Relaxed structures: P4/nmm LaSF(001) on Pnma Ca2Si(001)

7 cells of LaSF(001) on 3 of Ca2Si(001), with [120] along [1-10]; the film is strained by +0.6% and −4.7% in the plane and +2.3% along its normal. The learned potential PET-MAD placed the film on the substrate, for up to three pairs of terminations. DFT then relaxed up to 6 Å on each side of the interface, with the rest of the substrate held and the rest of the film rigid, and the same atoms of each slab alone.

The interface (60 Ca, 42 F, 42 La, 42 S and 30 Si atoms), relaxed in r2SCAN+rVV10:
216
Lattice="4.809 7.5898 0 -9.618 7.5898 0 0 0 56" pbc="T T F"
Ca -1.203 3.541 6.731
Ca -6.012 11.131 6.731
Ca -1.203 11.131 6.731
Si 1.2 1.941 7.36
Ca -3.615 6.577 7.376
Ca 1.194 6.577 7.376
Si -3.609 9.531 7.36
Si 1.2 9.531 7.36
Ca -3.615 14.166 7.376
Ca -1.204 1.074 8.849
Ca -6.013 8.664 8.849
Ca -1.204 8.664 8.849
Si -6.019 5.679 9.004
Si -1.21 5.679 9.004
Si 3.599 5.679 9.004
Ca -3.608 3.678 9.753
Ca 1.201 3.678 9.753
Ca -3.608 11.268 9.753
Ca -8.412 7.482 11.022
Ca -3.603 7.482 11.022
Ca 1.206 7.482 11.022
Si -1.202 1.921 11.695
Si -6.011 9.511 11.695
Si -1.202 9.511 11.695
Ca -6.011 4.967 11.955
Ca -1.202 4.967 11.955
Ca -6.011 12.557 11.955
Ca 1.202 2.623 13.307
Ca -3.607 10.213 13.307
Ca 1.202 10.213 13.307
Si -3.607 5.669 13.568
Si 1.202 5.669 13.568
Si -3.607 13.259 13.568
Ca -6.011 7.735 14.238
Ca -1.202 7.735 14.238
Ca 3.607 7.735 14.238
Ca -1.202 3.94 15.524
Ca -6.011 11.53 15.524
Ca -1.202 11.53 15.524
Si -8.416 9.464 16.194
Si -3.607 9.464 16.194
Si 1.202 9.464 16.194
Ca -3.607 6.418 16.454
Ca 1.202 6.418 16.454
Ca -3.607 14.008 16.454
Ca -1.202 1.172 17.807
Ca -6.011 8.762 17.807
Ca -1.202 8.762 17.807
Si -6.011 5.716 18.067
Si -1.202 5.716 18.067
Si 3.607 5.716 18.067
Ca -3.607 3.65 18.737
Ca 1.202 3.649 18.737
Ca -3.607 11.239 18.737
Ca -8.416 7.444 20.023
Ca -3.607 7.444 20.023
Ca 1.202 7.444 20.023
Si -1.202 1.921 20.693
Si -6.011 9.511 20.693
Si -1.202 9.511 20.693
Ca -6.011 4.967 20.953
Ca -1.202 4.967 20.953
Ca -6.011 12.557 20.953
Ca 1.202 2.623 22.306
Ca -3.607 10.213 22.306
Ca 1.202 10.213 22.306
Si -3.607 5.669 22.566
Si 1.202 5.669 22.566
Si -3.607 13.259 22.566
Ca -5.993 7.685 23.285
Ca -1.21 7.718 23.291
Ca 3.607 7.729 23.294
Ca -6.008 11.456 24.472
Ca -1.201 3.847 24.55
Ca -1.154 11.46 24.564
Si 1.185 1.876 25.235
Si -3.548 9.435 25.209
Si 1.252 9.481 25.261
Ca -3.583 6.487 25.438
Ca 1.232 6.509 25.418
Ca -3.607 14.112 25.412
Si -6.005 13.157 26.843
Si -1.157 5.609 26.902
Si -6.03 5.673 26.892
Ca -6.001 8.645 26.989
Ca -1.088 8.554 27.079
Ca -1.154 0.974 27.208
Ca -3.537 11.533 27.369
Ca 1.265 3.991 27.464
Ca -3.493 4.058 27.619
S -2.08 2.587 29.697
S -6.162 9.223 29.757
S -4.074 5.828 29.927
S -0.669 8.213 29.862
S -4.791 14.741 29.856
S -2.769 11.241 29.957
S 1.383 4.759 30.05
La -6.851 6.447 30.647
La -1.343 5.398 30.695
La 2.062 7.526 30.876
La -5.475 11.925 30.862
La -3.448 8.584 30.959
La 0.703 2.094 31.056
La -0.002 10.812 31.054
F -0.406 3.753 32.428
F -5.891 4.872 32.431
F 3.115 5.935 32.434
F 0.352 6.48 32.422
F -2.352 6.979 32.413
F -5.146 7.538 32.407
F -7.813 8.045 32.419
F 1.074 9.147 32.444
F -4.489 10.242 32.43
F -3.78 12.978 32.402
F -1.051 1.045 32.468
F -3.057 4.251 32.457
F -1.724 9.697 32.498
F -7.166 10.771 32.483
La 1.379 4.837 34.14
La -4.109 5.913 34.133
La -4.786 14.575 34.148
La -2.048 2.668 34.181
La -0.676 8.061 34.168
La -6.164 9.152 34.164
La -2.752 11.353 34.154
S 0.698 2.116 34.956
S -1.363 5.369 34.956
S -6.859 6.453 34.956
S 2.072 7.537 34.956
S -3.424 8.621 34.956
S 0.011 10.79 34.956
S -5.485 11.874 34.956
S -2.05 2.658 37.067
S 1.385 4.826 37.067
S -4.111 5.911 37.067
S -0.676 8.079 37.067
S -6.172 9.164 37.067
S -2.737 11.332 37.067
S -4.798 14.585 37.067
La 0.696 2.115 37.93
La -1.365 5.367 37.93
La -6.861 6.452 37.93
La 2.07 7.536 37.93
La -3.426 8.62 37.93
La 0.009 10.789 37.93
La -5.487 11.873 37.93
F -0.334 3.742 39.548
F -5.83 4.826 39.548
F 3.101 5.91 39.548
F -2.395 6.994 39.548
F -7.891 8.079 39.548
F 1.04 9.163 39.548
F -4.456 10.247 39.548
F -1.021 1.03 39.564
F -3.082 4.283 39.564
F 0.353 6.452 39.564
F -5.143 7.536 39.564
F -1.708 9.705 39.564
F -7.204 10.789 39.564
F -3.769 12.957 39.564
La -2.051 2.658 41.182
La 1.384 4.826 41.182
La -4.112 5.91 41.182
La -0.677 8.079 41.182
La -6.173 9.163 41.182
La -2.738 11.332 41.182
La -4.799 14.585 41.182
S 0.698 2.116 42.045
S -1.363 5.369 42.045
S -6.859 6.453 42.045
S 2.072 7.537 42.045
S -3.424 8.621 42.045
S 0.011 10.79 42.045
S -5.485 11.874 42.045
S -2.05 2.658 44.156
S 1.385 4.826 44.156
S -4.111 5.911 44.156
S -0.676 8.079 44.156
S -6.172 9.164 44.156
S -2.737 11.332 44.156
S -4.798 14.585 44.156
La 0.694 2.112 45.017
La -1.367 5.365 45.017
La -6.863 6.449 45.017
La 2.068 7.534 45.017
La -3.428 8.618 45.017
La 0.007 10.786 45.017
La -5.489 11.871 45.017
F -0.33 3.738 46.643
F -5.827 4.822 46.643
F 3.104 5.907 46.643
F -2.391 6.991 46.643
F -7.887 8.075 46.643
F 1.043 9.159 46.643
F -4.452 10.244 46.643
F -1.016 1.028 46.673
F -3.077 4.281 46.673
F 0.358 6.45 46.673
F -5.138 7.534 46.673
F -1.703 9.702 46.673
F -7.199 10.787 46.673
F -3.764 12.955 46.673
La -2.052 2.651 48.307
La 1.383 4.82 48.307
La -4.113 5.904 48.307
La -0.678 8.073 48.307
La -6.174 9.157 48.307
La -2.739 11.325 48.307
La -4.8 14.578 48.307
S 0.699 2.114 49.243
S -1.362 5.367 49.243
S -6.858 6.451 49.243
S 2.073 7.535 49.243
S -3.423 8.619 49.243
S 0.012 10.788 49.243
S -5.484 11.872 49.243

The strained slab of P4/nmm LaSF(001) alone (42 F, 42 La and 42 S atoms), relaxed in r2SCAN+rVV10:
126
Lattice="4.809 7.5898 0 -9.618 7.5898 0 0 0 33.6" pbc="T T F"
S -2.038 2.66 7.135
S 1.397 4.828 7.135
S -4.099 5.912 7.135
S -0.664 8.081 7.135
S -6.16 9.165 7.135
S -2.725 11.334 7.135
S -4.786 14.586 7.135
La 0.709 2.117 8.075
La -1.352 5.37 8.075
La -6.848 6.454 8.075
La 2.083 7.538 8.075
La -3.413 8.623 8.075
La 0.022 10.791 8.075
La -5.474 11.876 8.075
F -1.008 1.032 9.723
F -0.321 3.744 9.689
F -3.069 4.285 9.723
F -5.817 4.828 9.689
F 3.114 5.912 9.689
F 0.366 6.454 9.723
F -2.382 6.997 9.689
F -5.13 7.538 9.723
F -7.878 8.081 9.689
F 1.053 9.165 9.689
F -1.695 9.707 9.723
F -4.443 10.249 9.689
F -7.191 10.791 9.723
F -3.756 12.959 9.723
La -2.038 2.659 11.337
La 1.397 4.828 11.337
La -4.099 5.912 11.337
La -0.664 8.08 11.337
La -6.16 9.165 11.337
La -2.725 11.333 11.337
La -4.786 14.586 11.337
S 0.709 2.117 12.201
S -1.351 5.37 12.201
S -6.847 6.454 12.201
S 2.083 7.539 12.201
S -3.413 8.623 12.201
S 0.022 10.791 12.201
S -5.473 11.876 12.201
S -2.038 2.659 14.312
S 1.396 4.828 14.312
S -4.099 5.912 14.312
S -0.665 8.081 14.312
S -6.16 9.165 14.312
S -2.725 11.333 14.312
S -4.786 14.586 14.312
La 0.708 2.116 15.175
La -1.353 5.369 15.175
La -6.849 6.453 15.175
La 2.082 7.537 15.175
La -3.414 8.622 15.175
La 0.021 10.79 15.175
La -5.475 11.874 15.175
F -1.009 1.032 16.81
F -0.322 3.743 16.793
F -3.07 4.285 16.81
F -5.818 4.827 16.793
F 3.113 5.912 16.793
F 0.365 6.453 16.81
F -2.383 6.996 16.793
F -5.131 7.537 16.81
F -7.879 8.08 16.793
F 1.052 9.164 16.793
F -1.696 9.706 16.81
F -4.444 10.249 16.793
F -7.192 10.79 16.81
F -3.757 12.959 16.81
La -2.04 2.659 18.428
La 1.395 4.828 18.428
La -4.101 5.912 18.428
La -0.666 8.08 18.428
La -6.162 9.165 18.428
La -2.727 11.333 18.428
La -4.788 14.586 18.428
S 0.709 2.117 19.29
S -1.351 5.37 19.29
S -6.847 6.454 19.29
S 2.083 7.539 19.29
S -3.413 8.623 19.29
S 0.022 10.791 19.29
S -5.473 11.876 19.29
S -2.038 2.659 21.401
S 1.396 4.828 21.401
S -4.099 5.912 21.401
S -0.665 8.081 21.401
S -6.16 9.165 21.401
S -2.725 11.333 21.401
S -4.786 14.586 21.401
La 0.705 2.114 22.262
La -1.355 5.367 22.262
La -6.851 6.451 22.262
La 2.079 7.535 22.262
La -3.416 8.619 22.262
La 0.019 10.788 22.262
La -5.477 11.872 22.262
F -1.005 1.03 23.918
F -0.319 3.739 23.888
F -3.066 4.283 23.918
F -5.815 4.824 23.888
F 3.116 5.908 23.888
F 0.369 6.451 23.918
F -2.38 6.992 23.888
F -5.127 7.535 23.918
F -7.876 8.076 23.888
F 1.055 9.161 23.888
F -1.692 9.704 23.918
F -4.441 10.245 23.888
F -7.188 10.788 23.918
F -3.753 12.957 23.918
La -2.04 2.653 25.553
La 1.395 4.821 25.553
La -4.101 5.905 25.553
La -0.666 8.074 25.553
La -6.162 9.158 25.553
La -2.727 11.327 25.553
La -4.788 14.58 25.553
S 0.71 2.115 26.489
S -1.351 5.368 26.489
S -6.847 6.452 26.489
S 2.084 7.537 26.489
S -3.412 8.621 26.489
S 0.023 10.789 26.489
S -5.473 11.873 26.489
